Relaxed structures from a DFT study of these cases:
- a 2-atom Ag cluster on bare InP(110)
- a single Ag adatom on bare InP(110)
- a 3-atom Ag cluster on bare InP(110)
- a 4-atom Ag cluster on bare InP(110)
- a 5-atom Ag cluster on bare InP(110)
- a 6-atom Ag cluster on bare InP(110)

They can include metastable forms and reference structures, such as a clean host or a free molecule. Learned potentials proposed many of the starting structures, and made any amorphous part.

A slab (AgIn30P30, net moment 1 μB), relaxed in r2SCAN+rVV10 with the first 24 atoms held:
61
Lattice="12.4857 0 0 0 11.7716 0 0 0 27.3" pbc="T T F"
P 2.081 1.657 2.001
P 6.243 1.657 2.001
P 10.405 1.657 2.001
P 2.081 7.543 2.001
P 6.243 7.543 2.001
P 10.405 7.543 2.001
In 0 0.414 2.651
In 4.162 0.414 2.651
In 8.324 0.414 2.651
In 0 6.3 2.651
In 4.162 6.3 2.651
In 8.324 6.3 2.651
In 2.081 2.927 4.232
In 6.243 2.927 4.232
In 10.405 2.927 4.232
In 2.081 8.813 4.232
In 6.243 8.813 4.232
In 10.405 8.813 4.232
P 0 4.406 4.312
P 4.162 4.406 4.312
P 8.324 4.406 4.312
P 0 10.292 4.312
P 4.162 10.292 4.312
P 8.324 10.292 4.312
In 4.164 0.045 6.379
In 8.337 0.01 6.399
In 12.477 0.01 6.398
P 2.066 1.511 6.386
P 6.263 1.514 6.389
P 10.407 1.533 6.412
In 0 5.876 6.407
In 4.161 5.884 6.381
In 8.337 5.879 6.403
P 2.08 7.377 6.379
P 6.252 7.367 6.367
P 10.411 7.391 6.397
P 4.158 4.32 8.409
P 4.166 10.346 8.44
P 0.028 4.423 8.517
P 8.295 4.429 8.514
In 2.117 8.846 8.486
In 6.216 8.842 8.46
In 10.409 8.836 8.534
P 0.012 10.299 8.486
P 8.318 10.298 8.488
In 2.078 2.847 8.591
In 6.241 2.853 8.594
In 10.405 2.959 8.585
In 4.128 6.178 10.048
In 0.013 0.421 10.168
In 8.305 0.423 10.168
In 0.011 6.346 10.161
In 8.368 6.333 10.168
In 4.161 0.155 10.51
P 6.161 7.513 10.699
P 2.17 7.577 10.748
P 2.097 1.627 10.821
P 6.226 1.633 10.823
P 10.403 1.652 10.79
P 10.42 7.613 10.812
Ag 4.437 9.287 11.39

A slab (AgIn30P30, net moment 1 μB), relaxed in r2SCAN+rVV10 with the first 24 atoms held:
61
Lattice="12.4857 0 0 0 11.7716 0 0 0 27.3" pbc="T T F"
P 2.081 1.657 2.001
P 6.243 1.657 2.001
P 10.405 1.657 2.001
P 2.081 7.543 2.001
P 6.243 7.543 2.001
P 10.405 7.543 2.001
In 0 0.414 2.651
In 4.162 0.414 2.651
In 8.324 0.414 2.651
In 0 6.3 2.651
In 4.162 6.3 2.651
In 8.324 6.3 2.651
In 2.081 2.927 4.232
In 6.243 2.927 4.232
In 10.405 2.927 4.232
In 2.081 8.813 4.232
In 6.243 8.813 4.232
In 10.405 8.813 4.232
P 0 4.406 4.312
P 4.162 4.406 4.312
P 8.324 4.406 4.312
P 0 10.292 4.312
P 4.162 10.292 4.312
P 8.324 10.292 4.312
In 0.004 0 6.379
P 2.091 1.485 6.372
P 6.247 1.504 6.397
P 10.404 1.484 6.372
In 0.002 5.933 6.375
In 4.177 5.897 6.399
In 8.314 5.897 6.399
P 2.103 7.396 6.385
P 6.245 7.422 6.414
P 10.39 7.397 6.385
In 4.173 11.763 6.406
In 8.321 11.762 6.406
P 0.001 4.461 8.431
P 0.003 10.199 8.404
In 2.049 2.963 8.466
In 6.243 2.951 8.533
In 10.438 2.962 8.467
P 4.155 4.413 8.486
P 8.334 4.413 8.486
P 4.129 10.315 8.519
P 8.357 10.308 8.516
In 2.083 8.728 8.593
In 10.407 8.729 8.594
In 6.242 8.85 8.588
In 12.482 0.286 10.04
In 4.168 0.46 10.168
In 8.306 0.455 10.162
In 4.146 6.307 10.17
In 8.338 6.308 10.169
In 12.484 6.026 10.512
P 1.98 1.671 10.72
P 10.496 1.665 10.72
P 6.24 1.727 10.81
P 2.064 7.509 10.825
P 6.243 7.538 10.789
P 10.422 7.511 10.824
Ag 12.476 3.35 11.378

A slab (AgIn30P30, net moment 1 μB), relaxed in r2SCAN+rVV10 with the first 24 atoms held:
61
Lattice="12.4857 0 0 0 11.7716 0 0 0 27.3" pbc="T T F"
P 2.081 1.657 2.001
P 6.243 1.657 2.001
P 10.405 1.657 2.001
P 2.081 7.543 2.001
P 6.243 7.543 2.001
P 10.405 7.543 2.001
In 0 0.414 2.651
In 4.162 0.414 2.651
In 8.324 0.414 2.651
In 0 6.3 2.651
In 4.162 6.3 2.651
In 8.324 6.3 2.651
In 2.081 2.927 4.232
In 6.243 2.927 4.232
In 10.405 2.927 4.232
In 2.081 8.813 4.232
In 6.243 8.813 4.232
In 10.405 8.813 4.232
P 0 4.406 4.312
P 4.162 4.406 4.312
P 8.324 4.406 4.312
P 0 10.292 4.312
P 4.162 10.292 4.312
P 8.324 10.292 4.312
In 4.164 0.049 6.375
In 8.338 0.011 6.399
In 12.475 0.011 6.398
P 2.064 1.513 6.387
P 6.265 1.513 6.386
P 10.407 1.537 6.415
In 4.163 5.885 6.379
In 8.333 5.876 6.407
In 12.48 5.875 6.407
P 2.078 7.37 6.372
P 6.251 7.37 6.372
P 10.407 7.39 6.397
P 4.163 4.312 8.403
P 4.163 10.348 8.433
P 0.031 4.427 8.521
P 8.292 4.431 8.522
In 2.115 8.847 8.468
In 6.211 8.847 8.467
In 10.405 8.837 8.532
P 0.01 10.298 8.486
P 8.316 10.299 8.487
In 2.079 2.845 8.596
In 6.245 2.845 8.595
In 10.404 2.964 8.591
In 4.158 6.168 10.04
In 0.015 0.42 10.169
In 8.308 0.421 10.17
In 8.339 6.347 10.171
In 12.474 6.347 10.168
In 4.161 0.136 10.516
P 6.145 7.55 10.72
P 2.177 7.554 10.723
P 2.1 1.622 10.824
P 6.223 1.622 10.823
P 10.405 1.651 10.792
P 10.405 7.619 10.814
Ag 4.191 9.227 11.381

A slab (AgIn30P30, net moment 1 μB), relaxed in PBEsol with the first 24 atoms held:
61
Lattice="12.4857 0 0 0 11.7716 0 0 0 27.3" pbc="T T F"
P 2.081 1.657 2.001
P 6.243 1.657 2.001
P 10.405 1.657 2.001
P 2.081 7.543 2.001
P 6.243 7.543 2.001
P 10.405 7.543 2.001
In 0 0.414 2.651
In 4.162 0.414 2.651
In 8.324 0.414 2.651
In 0 6.3 2.651
In 4.162 6.3 2.651
In 8.324 6.3 2.651
In 2.081 2.927 4.232
In 6.243 2.927 4.232
In 10.405 2.927 4.232
In 2.081 8.813 4.232
In 6.243 8.813 4.232
In 10.405 8.813 4.232
P 0 4.406 4.312
P 4.162 4.406 4.312
P 8.324 4.406 4.312
P 0 10.292 4.312
P 4.162 10.292 4.312
P 8.324 10.292 4.312
In 8.339 0.022 6.387
In 12.471 0.022 6.387
In 4.162 0.062 6.36
P 2.06 1.518 6.383
P 6.263 1.518 6.383
P 10.405 1.545 6.412
In 4.162 5.888 6.372
In 8.333 5.879 6.401
In 12.477 5.879 6.401
P 2.074 7.366 6.361
P 6.249 7.365 6.36
P 10.405 7.389 6.389
P 4.161 4.306 8.389
In 2.11 8.848 8.443
In 6.215 8.848 8.442
P 4.162 10.34 8.403
P 0.035 4.437 8.517
P 8.29 4.436 8.516
In 10.405 8.84 8.513
P 0.008 10.299 8.462
P 8.316 10.298 8.462
In 2.074 2.848 8.587
In 6.249 2.849 8.588
In 10.405 2.976 8.582
In 4.16 6.186 9.999
In 0.013 0.428 10.128
In 8.312 0.428 10.128
In 8.337 6.377 10.142
In 12.481 6.38 10.142
In 4.162 0.136 10.459
P 2.198 7.587 10.705
P 6.13 7.58 10.701
P 2.104 1.608 10.807
P 6.221 1.609 10.808
P 10.405 1.652 10.772
P 10.407 7.643 10.796
Ag 4.183 9.222 11.267

A slab (AgIn30P30, net moment 1 μB), relaxed in rev-vdW-DF2 with the first 24 atoms held:
61
Lattice="12.4857 0 0 0 11.7716 0 0 0 27.3" pbc="T T F"
P 2.081 1.657 2.001
P 6.243 1.657 2.001
P 10.405 1.657 2.001
P 2.081 7.543 2.001
P 6.243 7.543 2.001
P 10.405 7.543 2.001
In 0 0.414 2.651
In 4.162 0.414 2.651
In 8.324 0.414 2.651
In 0 6.3 2.651
In 4.162 6.3 2.651
In 8.324 6.3 2.651
In 2.081 2.927 4.232
In 6.243 2.927 4.232
In 10.405 2.927 4.232
In 2.081 8.813 4.232
In 6.243 8.813 4.232
In 10.405 8.813 4.232
P 0 4.406 4.312
P 4.162 4.406 4.312
P 8.324 4.406 4.312
P 0 10.292 4.312
P 4.162 10.292 4.312
P 8.324 10.292 4.312
In 4.163 0.041 6.405
In 8.338 0.005 6.429
In 12.473 0.005 6.429
P 2.063 1.521 6.417
P 6.263 1.522 6.417
P 10.405 1.546 6.446
In 4.162 5.88 6.409
In 8.333 5.87 6.437
In 12.479 5.87 6.438
P 2.076 7.378 6.402
P 6.25 7.378 6.401
P 10.406 7.399 6.427
P 4.162 4.311 8.455
In 2.116 8.831 8.533
In 6.209 8.831 8.531
P 0.011 10.302 8.542
P 8.315 10.303 8.542
P 4.163 10.355 8.493
P 0.033 4.432 8.577
P 8.291 4.433 8.576
In 10.405 8.821 8.597
In 2.077 2.826 8.661
In 6.247 2.826 8.661
In 10.405 2.948 8.656
In 4.159 6.156 10.139
In 0.015 0.41 10.273
In 8.309 0.411 10.273
In 8.345 6.335 10.278
In 12.471 6.336 10.277
In 4.162 0.132 10.612
P 2.183 7.579 10.834
P 6.142 7.572 10.829
P 2.101 1.647 10.94
P 6.223 1.648 10.94
P 10.405 1.676 10.907
P 10.406 7.651 10.928
Ag 4.19 9.235 11.505

A slab (Ag2In30P30), relaxed in r2SCAN+rVV10 with the first 24 atoms held:
62
Lattice="12.4857 0 0 0 11.7716 0 0 0 27.3" pbc="T T F"
P 2.081 1.657 2.001
P 6.243 1.657 2.001
P 10.405 1.657 2.001
P 2.081 7.543 2.001
P 6.243 7.543 2.001
P 10.405 7.543 2.001
In 0 0.414 2.651
In 4.162 0.414 2.651
In 8.324 0.414 2.651
In 0 6.3 2.651
In 4.162 6.3 2.651
In 8.324 6.3 2.651
In 2.081 2.927 4.232
In 6.243 2.927 4.232
In 10.405 2.927 4.232
In 2.081 8.813 4.232
In 6.243 8.813 4.232
In 10.405 8.813 4.232
P 0 4.406 4.312
P 4.162 4.406 4.312
P 8.324 4.406 4.312
P 0 10.292 4.312
P 4.162 10.292 4.312
P 8.324 10.292 4.312
In 0 0.031 6.384
In 4.159 0.016 6.397
In 8.327 0.015 6.398
P 2.086 1.522 6.393
P 6.243 1.512 6.394
P 10.4 1.521 6.393
In 0 5.877 6.393
In 4.167 5.878 6.399
In 8.319 5.878 6.399
P 2.084 7.369 6.374
P 6.243 7.389 6.399
P 10.402 7.369 6.374
In 2.032 8.875 8.446
In 10.455 8.875 8.447
P 0 4.377 8.476
P 4.133 4.38 8.479
P 8.353 4.38 8.479
In 6.243 8.852 8.522
P 4.151 10.307 8.489
P 8.335 10.306 8.489
P 0.001 10.394 8.461
In 2.048 2.837 8.617
In 10.438 2.837 8.617
In 6.243 2.923 8.558
In 0 6.259 10.118
In 4.255 6.275 10.108
In 8.23 6.275 10.107
In 4.138 0.429 10.181
In 8.349 0.429 10.181
In 0.001 0.05 10.7
P 2.11 7.49 10.683
P 10.375 7.49 10.683
P 2.05 1.617 10.842
P 10.437 1.617 10.841
P 6.243 1.654 10.784
P 6.243 7.607 10.8
Ag 1.328 9.591 11.677
Ag 11.151 9.595 11.673

A slab (Ag2In30P30), relaxed in PBEsol with the first 24 atoms held:
62
Lattice="12.4857 0 0 0 11.7716 0 0 0 27.3" pbc="T T F"
P 2.081 1.657 2.001
P 6.243 1.657 2.001
P 10.405 1.657 2.001
P 2.081 7.543 2.001
P 6.243 7.543 2.001
P 10.405 7.543 2.001
In 0 0.414 2.651
In 4.162 0.414 2.651
In 8.324 0.414 2.651
In 0 6.3 2.651
In 4.162 6.3 2.651
In 8.324 6.3 2.651
In 2.081 2.927 4.232
In 6.243 2.927 4.232
In 10.405 2.927 4.232
In 2.081 8.813 4.232
In 6.243 8.813 4.232
In 10.405 8.813 4.232
P 0 4.406 4.312
P 4.162 4.406 4.312
P 8.324 4.406 4.312
P 0 10.292 4.312
P 4.162 10.292 4.312
P 8.324 10.292 4.312
In 0 0.042 6.37
In 4.16 0.025 6.386
In 8.325 0.025 6.387
P 2.086 1.527 6.388
P 6.243 1.518 6.389
P 10.4 1.527 6.388
In 0 5.88 6.387
In 4.167 5.882 6.392
In 8.319 5.882 6.392
P 2.084 7.368 6.365
P 6.243 7.387 6.389
P 10.402 7.368 6.365
In 2.032 8.877 8.43
In 10.454 8.877 8.43
P 0 10.394 8.435
In 6.243 2.928 8.55
P 0 4.376 8.469
P 4.131 4.38 8.469
P 8.354 4.38 8.469
In 6.243 8.855 8.499
P 4.151 10.305 8.465
P 8.335 10.305 8.465
In 2.049 2.839 8.611
In 10.436 2.838 8.611
In 4.138 0.429 10.144
In 8.348 0.429 10.144
In 0 6.282 10.083
In 4.259 6.296 10.072
In 8.226 6.296 10.071
In 0 0.048 10.648
P 2.112 7.504 10.668
P 10.373 7.504 10.668
P 2.048 1.605 10.829
P 10.438 1.605 10.829
P 6.243 1.65 10.766
P 6.243 7.625 10.779
Ag 1.323 9.588 11.6
Ag 11.16 9.59 11.598

A slab (Ag2In30P30), relaxed in rev-vdW-DF2 with the first 24 atoms held:
62
Lattice="12.4857 0 0 0 11.7716 0 0 0 27.3" pbc="T T F"
P 2.081 1.657 2.001
P 6.243 1.657 2.001
P 10.405 1.657 2.001
P 2.081 7.543 2.001
P 6.243 7.543 2.001
P 10.405 7.543 2.001
In 0 0.414 2.651
In 4.162 0.414 2.651
In 8.324 0.414 2.651
In 0 6.3 2.651
In 4.162 6.3 2.651
In 8.324 6.3 2.651
In 2.081 2.927 4.232
In 6.243 2.927 4.232
In 10.405 2.927 4.232
In 2.081 8.813 4.232
In 6.243 8.813 4.232
In 10.405 8.813 4.232
P 0 4.406 4.312
P 4.162 4.406 4.312
P 8.324 4.406 4.312
P 0 10.292 4.312
P 4.162 10.292 4.312
P 8.324 10.292 4.312
In 0 0.016 6.42
In 4.159 0.008 6.428
In 8.327 0.008 6.428
P 2.084 1.527 6.421
P 6.243 1.518 6.421
P 10.402 1.527 6.421
In 0 5.874 6.421
In 4.167 5.875 6.428
In 8.319 5.875 6.428
P 2.083 7.38 6.403
P 6.243 7.399 6.428
P 10.402 7.381 6.404
P 0 4.375 8.524
P 4.133 4.377 8.526
P 8.353 4.377 8.526
In 2.028 8.861 8.514
In 10.458 8.861 8.514
P 4.149 10.312 8.546
P 8.337 10.312 8.546
P 0 10.409 8.542
In 6.243 2.902 8.619
In 6.243 8.838 8.585
In 2.049 2.817 8.678
In 10.437 2.817 8.678
In 0 6.238 10.218
In 4.265 6.256 10.205
In 8.221 6.256 10.205
In 4.137 0.418 10.287
In 8.349 0.418 10.288
In 0.001 0.059 10.8
P 2.114 7.496 10.784
P 10.372 7.496 10.784
P 6.243 1.68 10.899
P 6.243 7.629 10.909
P 10.438 1.65 10.954
P 2.048 1.65 10.955
Ag 1.344 9.597 11.805
Ag 11.139 9.599 11.803

A slab (Ag3In30P30, net moment 1 μB), relaxed in r2SCAN+rVV10 with the first 24 atoms held:
63
Lattice="12.4857 0 0 0 11.7716 0 0 0 27.3" pbc="T T F"
P 2.081 1.657 2.001
P 6.243 1.657 2.001
P 10.405 1.657 2.001
P 2.081 7.543 2.001
P 6.243 7.543 2.001
P 10.405 7.543 2.001
In 0 0.414 2.651
In 4.162 0.414 2.651
In 8.324 0.414 2.651
In 0 6.3 2.651
In 4.162 6.3 2.651
In 8.324 6.3 2.651
In 2.081 2.927 4.232
In 6.243 2.927 4.232
In 10.405 2.927 4.232
In 2.081 8.813 4.232
In 6.243 8.813 4.232
In 10.405 8.813 4.232
P 0 4.406 4.312
P 4.162 4.406 4.312
P 8.324 4.406 4.312
P 0 10.292 4.312
P 4.162 10.292 4.312
P 8.324 10.292 4.312
P 2.086 1.482 6.391
P 6.24 1.473 6.374
P 10.409 1.469 6.368
In 0.017 5.924 6.38
In 4.151 5.903 6.406
In 8.314 5.937 6.375
P 2.091 7.432 6.41
P 6.224 7.415 6.402
P 10.411 7.4 6.38
In 0.006 11.749 6.407
In 4.16 11.746 6.417
In 8.326 11.749 6.398
In 6.263 2.991 8.431
In 10.428 3.026 8.396
P 8.329 4.47 8.435
In 2.027 3.009 8.456
P 4.156 4.423 8.502
P 12.481 4.521 8.457
P 8.362 10.208 8.453
P 4.168 10.289 8.538
P 12.456 10.261 8.504
In 10.429 8.643 8.633
In 6.262 8.747 8.624
In 2.057 8.757 8.646
In 8.316 0.338 10.052
In 12.471 0.401 10.123
In 4.16 0.427 10.176
In 4.165 6.31 10.219
In 8.378 6.05 10.517
P 2.047 1.691 10.738
P 6.302 1.68 10.706
P 10.354 1.703 10.682
In 0.025 5.957 10.686
P 2.068 7.502 10.849
P 6.287 7.479 10.837
P 10.438 7.479 10.872
Ag 7.884 3.471 11.501
Ag 10.586 4.091 11.6
Ag 0.782 3.569 11.757

A slab (Ag3In30P30, net moment 1 μB), relaxed in r2SCAN+rVV10 with the first 24 atoms held:
63
Lattice="12.4857 0 0 0 11.7716 0 0 0 27.3" pbc="T T F"
P 2.081 1.657 2.001
P 6.243 1.657 2.001
P 10.405 1.657 2.001
P 2.081 7.543 2.001
P 6.243 7.543 2.001
P 10.405 7.543 2.001
In 0 0.414 2.651
In 4.162 0.414 2.651
In 8.324 0.414 2.651
In 0 6.3 2.651
In 4.162 6.3 2.651
In 8.324 6.3 2.651
In 2.081 2.927 4.232
In 6.243 2.927 4.232
In 10.405 2.927 4.232
In 2.081 8.813 4.232
In 6.243 8.813 4.232
In 10.405 8.813 4.232
P 0 4.406 4.312
P 4.162 4.406 4.312
P 8.324 4.406 4.312
P 0 10.292 4.312
P 4.162 10.292 4.312
P 8.324 10.292 4.312
P 2.076 1.468 6.368
P 6.244 1.472 6.374
P 10.399 1.483 6.392
In 4.172 5.938 6.375
In 8.334 5.903 6.406
In 12.468 5.924 6.38
P 2.074 7.399 6.379
P 6.262 7.415 6.403
P 10.394 7.432 6.41
In 4.16 11.749 6.397
In 8.326 11.746 6.418
In 12.478 11.749 6.406
In 2.057 3.026 8.393
In 6.222 2.991 8.43
P 4.156 4.469 8.435
In 10.459 3.011 8.457
P 8.329 4.423 8.502
P 0.004 4.522 8.458
P 4.125 10.207 8.452
P 0.029 10.26 8.504
P 8.318 10.291 8.54
In 2.057 8.645 8.629
In 6.225 8.747 8.625
In 10.428 8.756 8.647
In 4.17 0.337 10.051
In 0.017 0.4 10.123
In 8.328 0.43 10.177
In 8.321 6.309 10.219
In 4.105 6.053 10.516
P 2.133 1.704 10.68
P 6.183 1.679 10.704
P 10.442 1.691 10.738
In 12.463 5.96 10.688
P 6.199 7.479 10.837
P 10.417 7.502 10.849
P 2.048 7.483 10.872
Ag 4.608 3.477 11.496
Ag 1.905 4.099 11.6
Ag 11.712 3.567 11.754

A slab (Ag3In30P30, net moment 1 μB), relaxed in r2SCAN+rVV10 with the first 24 atoms held:
63
Lattice="12.4857 0 0 0 11.7716 0 0 0 27.3" pbc="T T F"
P 2.081 1.657 2.001
P 6.243 1.657 2.001
P 10.405 1.657 2.001
P 2.081 7.543 2.001
P 6.243 7.543 2.001
P 10.405 7.543 2.001
In 0 0.414 2.651
In 4.162 0.414 2.651
In 8.324 0.414 2.651
In 0 6.3 2.651
In 4.162 6.3 2.651
In 8.324 6.3 2.651
In 2.081 2.927 4.232
In 6.243 2.927 4.232
In 10.405 2.927 4.232
In 2.081 8.813 4.232
In 6.243 8.813 4.232
In 10.405 8.813 4.232
P 0 4.406 4.312
P 4.162 4.406 4.312
P 8.324 4.406 4.312
P 0 10.292 4.312
P 4.162 10.292 4.312
P 8.324 10.292 4.312
In 0.005 0.009 6.395
In 4.157 0.01 6.386
In 8.339 0.007 6.386
P 2.084 1.517 6.398
P 6.248 1.493 6.372
P 10.413 1.514 6.4
In 0.001 5.883 6.4
In 4.159 5.894 6.4
In 8.326 5.899 6.402
P 2.076 7.391 6.39
P 6.242 7.392 6.387
P 10.414 7.386 6.381
P 8.335 10.248 8.438
P 4.17 10.258 8.44
In 2.077 2.947 8.548
In 6.265 2.978 8.463
In 10.375 2.956 8.546
P 4.163 4.421 8.497
P 12.478 4.415 8.499
P 8.325 4.457 8.488
In 2.07 8.804 8.549
P 12.476 10.297 8.475
In 6.26 8.754 8.578
In 10.411 8.759 8.558
In 4.022 0.341 10.101
In 8.424 0.335 10.1
In 12.463 0.418 10.13
In 4.189 6.319 10.177
In 12.48 6.323 10.161
In 8.333 6.105 10.449
P 6.227 1.479 10.571
P 2.05 1.678 10.804
P 10.393 1.684 10.804
P 2.09 7.551 10.787
P 6.259 7.553 10.81
P 10.413 7.559 10.801
Ag 6.58 3.102 12.262
Ag 8.465 4.898 12.871
Ag 6.528 4.336 14.601

A slab (Ag3In30P30, net moment 1 μB), relaxed in PBEsol with the first 24 atoms held:
63
Lattice="12.4857 0 0 0 11.7716 0 0 0 27.3" pbc="T T F"
P 2.081 1.657 2.001
P 6.243 1.657 2.001
P 10.405 1.657 2.001
P 2.081 7.543 2.001
P 6.243 7.543 2.001
P 10.405 7.543 2.001
In 0 0.414 2.651
In 4.162 0.414 2.651
In 8.324 0.414 2.651
In 0 6.3 2.651
In 4.162 6.3 2.651
In 8.324 6.3 2.651
In 2.081 2.927 4.232
In 6.243 2.927 4.232
In 10.405 2.927 4.232
In 2.081 8.813 4.232
In 6.243 8.813 4.232
In 10.405 8.813 4.232
P 0 4.406 4.312
P 4.162 4.406 4.312
P 8.324 4.406 4.312
P 0 10.292 4.312
P 4.162 10.292 4.312
P 8.324 10.292 4.312
P 2.082 1.472 6.378
P 6.241 1.465 6.365
P 10.407 1.464 6.361
In 0.02 5.946 6.355
In 4.156 5.917 6.393
In 8.306 5.953 6.353
P 2.095 7.443 6.407
P 6.223 7.434 6.404
P 10.407 7.407 6.379
In 0.001 11.743 6.407
In 4.16 11.747 6.412
In 8.327 11.743 6.402
In 2.036 3.006 8.427
In 6.267 2.994 8.408
In 10.416 3.041 8.365
P 0.002 4.512 8.407
P 8.319 4.481 8.39
P 4.158 4.423 8.473
P 8.373 10.222 8.479
P 12.442 10.248 8.506
P 4.167 10.297 8.537
In 10.417 8.618 8.646
In 2.06 8.769 8.64
In 6.267 8.761 8.632
In 8.327 0.402 10.04
In 12.465 0.43 10.081
In 4.154 0.459 10.156
In 4.167 6.309 10.176
In 8.322 5.985 10.506
In 0.042 5.962 10.578
P 2.03 1.728 10.716
P 6.296 1.718 10.693
P 10.376 1.781 10.675
P 2.068 7.49 10.834
P 6.279 7.474 10.83
P 10.417 7.395 10.878
Ag 7.834 3.46 11.512
Ag 10.469 4.198 11.48
Ag 0.625 3.513 11.64

A slab (Ag3In30P30, net moment 1 μB), relaxed in rev-vdW-DF2 with the first 24 atoms held:
63
Lattice="12.4857 0 0 0 11.7716 0 0 0 27.3" pbc="T T F"
P 2.081 1.657 2.001
P 6.243 1.657 2.001
P 10.405 1.657 2.001
P 2.081 7.543 2.001
P 6.243 7.543 2.001
P 10.405 7.543 2.001
In 0 0.414 2.651
In 4.162 0.414 2.651
In 8.324 0.414 2.651
In 0 6.3 2.651
In 4.162 6.3 2.651
In 8.324 6.3 2.651
In 2.081 2.927 4.232
In 6.243 2.927 4.232
In 10.405 2.927 4.232
In 2.081 8.813 4.232
In 6.243 8.813 4.232
In 10.405 8.813 4.232
P 0 4.406 4.312
P 4.162 4.406 4.312
P 8.324 4.406 4.312
P 0 10.292 4.312
P 4.162 10.292 4.312
P 8.324 10.292 4.312
P 2.084 1.494 6.421
P 6.241 1.486 6.408
P 10.408 1.483 6.401
In 0.017 5.912 6.413
In 4.154 5.895 6.436
In 8.314 5.927 6.403
P 2.092 7.436 6.437
P 6.225 7.424 6.431
P 10.411 7.407 6.409
In 0.004 11.745 6.436
In 4.161 11.744 6.447
In 8.326 11.746 6.429
In 2.03 2.993 8.526
In 6.275 2.983 8.503
In 10.42 3.011 8.474
P 8.331 4.49 8.494
P 12.48 4.526 8.526
P 8.363 10.212 8.511
P 12.457 10.249 8.548
P 4.158 4.429 8.559
P 4.169 10.289 8.587
In 10.424 8.62 8.695
In 2.063 8.738 8.703
In 6.263 8.73 8.688
In 8.317 0.335 10.16
In 12.482 0.375 10.217
In 4.162 0.409 10.291
In 4.166 6.301 10.322
In 8.359 6.024 10.623
In 0.019 5.973 10.75
P 2.043 1.716 10.848
P 6.307 1.713 10.819
P 10.371 1.71 10.789
P 2.065 7.53 10.96
P 6.284 7.511 10.952
P 10.425 7.494 10.986
Ag 10.518 4.113 11.727
Ag 7.807 3.509 11.754
Ag 0.736 3.569 11.903

A slab (Ag3In30P30, net moment 1 μB), relaxed in PBEsol with the first 24 atoms held:
63
Lattice="12.4857 0 0 0 11.7716 0 0 0 27.3" pbc="T T F"
P 2.081 1.657 2.001
P 6.243 1.657 2.001
P 10.405 1.657 2.001
P 2.081 7.543 2.001
P 6.243 7.543 2.001
P 10.405 7.543 2.001
In 0 0.414 2.651
In 4.162 0.414 2.651
In 8.324 0.414 2.651
In 0 6.3 2.651
In 4.162 6.3 2.651
In 8.324 6.3 2.651
In 2.081 2.927 4.232
In 6.243 2.927 4.232
In 10.405 2.927 4.232
In 2.081 8.813 4.232
In 6.243 8.813 4.232
In 10.405 8.813 4.232
P 0 4.406 4.312
P 4.162 4.406 4.312
P 8.324 4.406 4.312
P 0 10.292 4.312
P 4.162 10.292 4.312
P 8.324 10.292 4.312
In 0 0.013 6.386
In 4.154 0.019 6.377
In 8.334 0.012 6.378
P 2.077 1.515 6.388
P 6.244 1.493 6.366
P 10.407 1.512 6.39
In -0.001 5.896 6.387
In 4.156 5.904 6.387
In 8.323 5.909 6.389
P 2.074 7.397 6.385
P 6.237 7.395 6.381
P 10.409 7.389 6.377
P 8.334 10.244 8.424
P 4.175 10.27 8.431
In 2.076 2.953 8.525
In 6.264 2.981 8.45
In 10.376 2.961 8.521
P 4.161 4.419 8.471
P 12.476 4.416 8.473
P 8.325 4.456 8.464
In 2.073 8.816 8.536
P 12.472 10.291 8.459
In 6.257 8.758 8.564
In 10.409 8.758 8.552
In 4.025 0.371 10.073
In 8.432 0.353 10.056
In 12.466 0.436 10.084
In 4.184 6.331 10.127
In 12.483 6.334 10.116
In 8.323 6.11 10.404
P 6.239 1.497 10.56
P 2.046 1.694 10.777
P 10.398 1.698 10.774
P 6.255 7.548 10.79
P 10.408 7.544 10.789
P 2.088 7.556 10.762
Ag 6.674 3.086 12.223
Ag 8.512 4.915 12.811
Ag 6.658 4.263 14.58

A slab (Ag3In30P30, net moment 1 μB), relaxed in rev-vdW-DF2 with the first 24 atoms held:
63
Lattice="12.4857 0 0 0 11.7716 0 0 0 27.3" pbc="T T F"
P 2.081 1.657 2.001
P 6.243 1.657 2.001
P 10.405 1.657 2.001
P 2.081 7.543 2.001
P 6.243 7.543 2.001
P 10.405 7.543 2.001
In 0 0.414 2.651
In 4.162 0.414 2.651
In 8.324 0.414 2.651
In 0 6.3 2.651
In 4.162 6.3 2.651
In 8.324 6.3 2.651
In 2.081 2.927 4.232
In 6.243 2.927 4.232
In 10.405 2.927 4.232
In 2.081 8.813 4.232
In 6.243 8.813 4.232
In 10.405 8.813 4.232
P 0 4.406 4.312
P 4.162 4.406 4.312
P 8.324 4.406 4.312
P 0 10.292 4.312
P 4.162 10.292 4.312
P 8.324 10.292 4.312
In 0.002 0.004 6.424
In 4.153 0.007 6.415
In 8.336 0.003 6.415
P 2.079 1.526 6.427
P 6.245 1.501 6.401
P 10.409 1.522 6.429
In -0.001 5.877 6.429
In 4.157 5.889 6.429
In 8.324 5.89 6.433
P 2.073 7.398 6.419
P 6.239 7.399 6.417
P 10.41 7.392 6.41
In 6.265 2.966 8.524
P 8.335 10.247 8.488
P 4.173 10.261 8.491
P 12.476 10.296 8.526
In 2.077 2.933 8.611
In 10.373 2.941 8.607
P 4.161 4.427 8.551
P 12.475 4.42 8.554
P 8.326 4.466 8.552
In 6.26 8.734 8.642
In 10.412 8.74 8.621
In 2.072 8.788 8.611
In 4.013 0.326 10.204
In 8.432 0.318 10.198
In 12.464 0.407 10.227
In 4.191 6.311 10.28
In 12.483 6.316 10.263
In 8.334 6.099 10.55
P 6.228 1.488 10.667
P 2.048 1.704 10.913
P 10.395 1.706 10.911
P 2.091 7.579 10.898
P 6.264 7.577 10.92
P 10.411 7.585 10.913
Ag 6.576 3.107 12.379
Ag 8.534 4.872 12.98
Ag 6.557 4.368 14.74
